Relaxed structures from a DFT study of SiF(CH3)2 adsorbed on Ru(0001)

They can include metastable forms and reference structures, such as a clean host or a free molecule. Learned potentials proposed many of the starting structures, and made any amorphous part.

A slab (C2FH6Ru64Si), relaxed in rev-vdW-DF2 with the first 32 atoms held:
74
Lattice="10.8425 0 0 -5.4212 9.3898 0 0 0 25" pbc="T T F"
Ru 0 1.565 6
Ru 2.711 1.565 6
Ru 5.421 1.565 6
Ru 8.132 1.565 6
Ru -1.355 3.912 6
Ru 1.355 3.912 6
Ru 4.066 3.912 6
Ru 6.777 3.912 6
Ru -2.711 6.26 6
Ru 0 6.26 6
Ru 2.711 6.26 6
Ru 5.421 6.26 6
Ru -4.066 8.607 6
Ru -1.355 8.607 6
Ru 1.355 8.607 6
Ru 4.066 8.607 6
Ru 1.355 0.783 8.138
Ru 4.066 0.783 8.138
Ru 6.777 0.783 8.138
Ru 9.487 0.783 8.138
Ru 0 3.13 8.138
Ru 2.711 3.13 8.138
Ru 5.421 3.13 8.138
Ru 8.132 3.13 8.138
Ru -1.355 5.477 8.138
Ru 1.355 5.477 8.138
Ru 4.066 5.477 8.138
Ru 6.777 5.477 8.138
Ru -2.711 7.825 8.138
Ru 0 7.825 8.138
Ru 2.711 7.825 8.138
Ru 5.421 7.825 8.138
Ru 5.42 6.261 10.233
Ru 0.007 1.566 10.269
Ru 2.72 1.56 10.267
Ru 5.43 1.563 10.266
Ru 8.144 1.554 10.275
Ru -1.348 3.908 10.282
Ru 1.357 3.907 10.264
Ru 4.08 3.909 10.266
Ru 6.784 3.909 10.266
Ru -2.706 6.254 10.276
Ru 0.012 6.254 10.276
Ru 2.714 6.253 10.272
Ru -4.057 8.598 10.269
Ru -1.348 8.6 10.265
Ru 1.359 8.606 10.275
Ru 4.074 8.609 10.273
Ru 1.361 0.784 12.331
Ru 4.072 0.777 12.331
Ru 6.773 0.768 12.327
Ru 9.504 0.766 12.331
Ru 0.033 3.106 12.325
Ru 2.71 3.13 12.33
Ru 5.405 3.125 12.328
Ru 8.124 3.092 12.35
Ru 1.399 5.471 12.326
Ru 4.074 5.471 12.324
Ru -2.717 7.849 12.332
Ru 0.018 7.848 12.324
Ru 2.713 7.822 12.33
Ru 5.431 7.82 12.326
Ru -1.337 5.501 12.398
Ru 6.783 5.479 12.361
H -0.507 5.736 14.274
Si 7.728 5.019 14.517
F 7.954 3.351 14.723
C -1.376 5.647 14.995
H -1.466 6.65 15.438
H -0.996 4.927 15.74
H 5.63 5.002 15.849
C 6.612 5.484 15.954
H 6.458 6.573 15.973
H 7.069 5.168 16.905

A slab (C2FH6Ru64Si), relaxed in rev-vdW-DF2 with the first 32 atoms held:
74
Lattice="10.8425 0 0 -5.4212 9.3898 0 0 0 25" pbc="T T F"
Ru 0 1.565 6
Ru 2.711 1.565 6
Ru 5.421 1.565 6
Ru 8.132 1.565 6
Ru -1.355 3.912 6
Ru 1.355 3.912 6
Ru 4.066 3.912 6
Ru 6.777 3.912 6
Ru -2.711 6.26 6
Ru 0 6.26 6
Ru 2.711 6.26 6
Ru 5.421 6.26 6
Ru -4.066 8.607 6
Ru -1.355 8.607 6
Ru 1.355 8.607 6
Ru 4.066 8.607 6
Ru 1.355 0.783 8.138
Ru 4.066 0.783 8.138
Ru 6.777 0.783 8.138
Ru 9.487 0.783 8.138
Ru 0 3.13 8.138
Ru 2.711 3.13 8.138
Ru 5.421 3.13 8.138
Ru 8.132 3.13 8.138
Ru -1.355 5.477 8.138
Ru 1.355 5.477 8.138
Ru 4.066 5.477 8.138
Ru 6.777 5.477 8.138
Ru -2.711 7.825 8.138
Ru 0 7.825 8.138
Ru 2.711 7.825 8.138
Ru 5.421 7.825 8.138
Ru 5.435 6.262 10.235
Ru 0.008 1.566 10.265
Ru 2.712 1.558 10.275
Ru 5.426 1.562 10.266
Ru 8.136 1.56 10.266
Ru -1.344 3.906 10.27
Ru 1.361 3.909 10.283
Ru 4.072 3.91 10.274
Ru 6.777 3.909 10.27
Ru -2.698 6.253 10.274
Ru -0.003 6.255 10.274
Ru 2.718 6.255 10.265
Ru -4.059 8.606 10.271
Ru -1.345 8.605 10.277
Ru 1.364 8.603 10.268
Ru 4.071 8.598 10.266
Ru 1.335 0.747 12.327
Ru 4.081 0.757 12.323
Ru 6.774 0.779 12.331
Ru 9.49 0.783 12.33
Ru -0.029 3.111 12.326
Ru 5.454 3.126 12.332
Ru 8.134 3.124 12.331
Ru -1.373 5.47 12.33
Ru 1.334 5.502 12.349
Ru 6.772 5.472 12.325
Ru -2.705 7.824 12.331
Ru -0.003 7.835 12.326
Ru 2.723 7.842 12.329
Ru 5.419 7.82 12.325
Ru 2.728 3.103 12.394
Ru 4.071 5.471 12.362
H 2.536 2.279 14.288
Si 3.201 4.895 14.52
F 1.636 5.518 14.719
C 2.896 3.075 15.007
H 3.817 2.658 15.441
H 2.09 3.101 15.761
H 4.208 6.743 15.843
H 5.168 5.251 15.99
C 4.144 5.652 15.957
H 3.635 5.419 16.906

A slab (C2FH6Ru64Si), relaxed in rev-vdW-DF2 with the first 32 atoms held:
74
Lattice="10.8425 0 0 -5.4212 9.3898 0 0 0 25" pbc="T T F"
Ru 0 1.565 6
Ru 2.711 1.565 6
Ru 5.421 1.565 6
Ru 8.132 1.565 6
Ru -1.355 3.912 6
Ru 1.355 3.912 6
Ru 4.066 3.912 6
Ru 6.777 3.912 6
Ru -2.711 6.26 6
Ru 0 6.26 6
Ru 2.711 6.26 6
Ru 5.421 6.26 6
Ru -4.066 8.607 6
Ru -1.355 8.607 6
Ru 1.355 8.607 6
Ru 4.066 8.607 6
Ru 1.355 0.783 8.138
Ru 4.066 0.783 8.138
Ru 6.777 0.783 8.138
Ru 9.487 0.783 8.138
Ru 0 3.13 8.138
Ru 2.711 3.13 8.138
Ru 5.421 3.13 8.138
Ru 8.132 3.13 8.138
Ru -1.355 5.477 8.138
Ru 1.355 5.477 8.138
Ru 4.066 5.477 8.138
Ru 6.777 5.477 8.138
Ru -2.711 7.825 8.138
Ru 0 7.825 8.138
Ru 2.711 7.825 8.138
Ru 5.421 7.825 8.138
Ru 0.008 1.556 10.244
Ru -1.352 3.911 10.243
Ru 2.712 1.562 10.271
Ru 5.427 1.564 10.262
Ru 8.142 1.561 10.262
Ru 1.358 3.905 10.285
Ru 4.072 3.909 10.279
Ru 6.78 3.907 10.274
Ru -2.703 6.261 10.272
Ru 0.004 6.255 10.273
Ru 2.72 6.257 10.276
Ru 5.423 6.254 10.274
Ru -4.055 8.6 10.273
Ru -1.346 8.605 10.273
Ru 1.365 8.603 10.264
Ru 4.07 8.603 10.272
Ru 1.343 0.756 12.326
Ru 4.083 0.756 12.319
Ru 6.776 0.785 12.331
Ru 9.495 0.789 12.328
Ru 5.463 3.131 12.325
Ru 8.141 3.125 12.326
Ru -1.371 5.478 12.323
Ru 4.097 5.5 12.33
Ru 6.778 5.473 12.331
Ru -2.703 7.826 12.334
Ru 0 7.841 12.325
Ru 2.724 7.838 12.329
Ru 5.423 7.823 12.332
Ru -0.003 3.123 12.362
Ru 2.727 3.121 12.401
Ru 1.358 5.514 12.354
H 3.56 2.852 14.257
Si 0.947 3.564 14.516
F 1.177 5.232 14.722
C 2.69 2.934 14.981
H 2.604 1.926 15.413
H 3.075 3.647 15.73
H -1.141 3.58 15.861
H -0.307 2.012 15.986
C -0.157 3.102 15.963
H 0.3 3.423 16.913

A slab (C2FH6Ru64Si), relaxed in rev-vdW-DF2 with the first 32 atoms held:
74
Lattice="10.8425 0 0 -5.4212 9.3898 0 0 0 25" pbc="T T F"
Ru 0 1.565 6
Ru 2.711 1.565 6
Ru 5.421 1.565 6
Ru 8.132 1.565 6
Ru -1.355 3.912 6
Ru 1.355 3.912 6
Ru 4.066 3.912 6
Ru 6.777 3.912 6
Ru -2.711 6.26 6
Ru 0 6.26 6
Ru 2.711 6.26 6
Ru 5.421 6.26 6
Ru -4.066 8.607 6
Ru -1.355 8.607 6
Ru 1.355 8.607 6
Ru 4.066 8.607 6
Ru 1.355 0.783 8.138
Ru 4.066 0.783 8.138
Ru 6.777 0.783 8.138
Ru 9.487 0.783 8.138
Ru 0 3.13 8.138
Ru 2.711 3.13 8.138
Ru 5.421 3.13 8.138
Ru 8.132 3.13 8.138
Ru -1.355 5.477 8.138
Ru 1.355 5.477 8.138
Ru 4.066 5.477 8.138
Ru 6.777 5.477 8.138
Ru -2.711 7.825 8.138
Ru 0 7.825 8.138
Ru 2.711 7.825 8.138
Ru 5.421 7.825 8.138
Ru 5.429 6.251 10.245
Ru 4.069 8.607 10.242
Ru 0.003 1.558 10.271
Ru 2.718 1.56 10.278
Ru 5.423 1.558 10.275
Ru 8.139 1.566 10.273
Ru -1.345 3.91 10.274
Ru 1.365 3.906 10.262
Ru 4.071 3.907 10.273
Ru 6.788 3.905 10.272
Ru -2.706 6.256 10.274
Ru 0.008 6.258 10.265
Ru 2.72 6.257 10.262
Ru -4.065 8.603 10.284
Ru -1.346 8.604 10.277
Ru 1.359 8.601 10.273
Ru 4.102 0.794 12.33
Ru 6.779 0.779 12.331
Ru 9.464 0.778 12.326
Ru 5.422 3.126 12.333
Ru 8.141 3.13 12.333
Ru -0.01 3.152 12.32
Ru 2.737 3.158 12.326
Ru -1.339 5.466 12.324
Ru 1.358 5.473 12.332
Ru 4.07 5.483 12.327
Ru 6.771 5.455 12.323
Ru 0.021 7.823 12.329
Ru 2.724 7.823 12.328
Ru 1.359 0.796 12.398
Ru -2.676 7.803 12.355
Ru 5.418 7.818 12.362
H 1.526 1.632 14.276
Si -4.569 8.4 14.52
F -3 7.78 14.713
C 1.166 0.834 14.996
H 0.246 1.255 15.428
H 1.972 0.809 15.748
H 5.278 6.565 15.866
C 5.34 7.657 15.97
H 4.315 8.056 16
H 5.849 7.901 16.917

A slab (C2FH6Ru64Si), relaxed in rev-vdW-DF2 with the first 32 atoms held:
74
Lattice="10.8425 0 0 -5.4212 9.3898 0 0 0 25" pbc="T T F"
Ru 0 1.565 6
Ru 2.711 1.565 6
Ru 5.421 1.565 6
Ru 8.132 1.565 6
Ru -1.355 3.912 6
Ru 1.355 3.912 6
Ru 4.066 3.912 6
Ru 6.777 3.912 6
Ru -2.711 6.26 6
Ru 0 6.26 6
Ru 2.711 6.26 6
Ru 5.421 6.26 6
Ru -4.066 8.607 6
Ru -1.355 8.607 6
Ru 1.355 8.607 6
Ru 4.066 8.607 6
Ru 1.355 0.783 8.138
Ru 4.066 0.783 8.138
Ru 6.777 0.783 8.138
Ru 9.487 0.783 8.138
Ru 0 3.13 8.138
Ru 2.711 3.13 8.138
Ru 5.421 3.13 8.138
Ru 8.132 3.13 8.138
Ru -1.355 5.477 8.138
Ru 1.355 5.477 8.138
Ru 4.066 5.477 8.138
Ru 6.777 5.477 8.138
Ru -2.711 7.825 8.138
Ru 0 7.825 8.138
Ru 2.711 7.825 8.138
Ru 5.421 7.825 8.138
Ru 8.145 1.568 10.235
Ru 0.012 1.559 10.273
Ru 2.711 1.558 10.274
Ru 5.43 1.559 10.275
Ru -1.349 3.913 10.271
Ru 1.365 3.912 10.277
Ru 4.074 3.907 10.265
Ru 6.782 3.903 10.27
Ru 0.002 6.249 10.273
Ru -2.704 6.26 10.27
Ru 2.717 6.257 10.268
Ru 5.425 6.255 10.266
Ru -4.054 8.602 10.265
Ru -1.35 8.604 10.283
Ru 1.362 8.603 10.264
Ru 4.065 8.604 10.267
Ru 1.318 0.776 12.326
Ru 9.483 0.777 12.322
Ru 0.006 3.128 12.331
Ru 8.129 3.125 12.327
Ru 2.7 3.152 12.322
Ru 5.438 3.155 12.333
Ru -1.366 5.459 12.33
Ru 1.365 5.464 12.327
Ru 4.064 5.473 12.332
Ru 6.774 5.479 12.33
Ru -2.736 7.799 12.327
Ru 0.012 7.788 12.348
Ru 2.735 7.822 12.328
Ru 5.424 7.825 12.33
Ru 4.056 0.808 12.397
Ru 6.778 0.782 12.361
H 3.232 1.048 14.277
Si 5.835 0.327 14.518
F 0.186 8.049 14.724
C 4.099 0.959 14.998
H 4.192 1.963 15.438
H 3.717 0.243 15.745
H 7.937 0.308 15.846
C 6.955 0.789 15.953
H 7.108 1.878 15.974
H 6.5 0.471 16.906
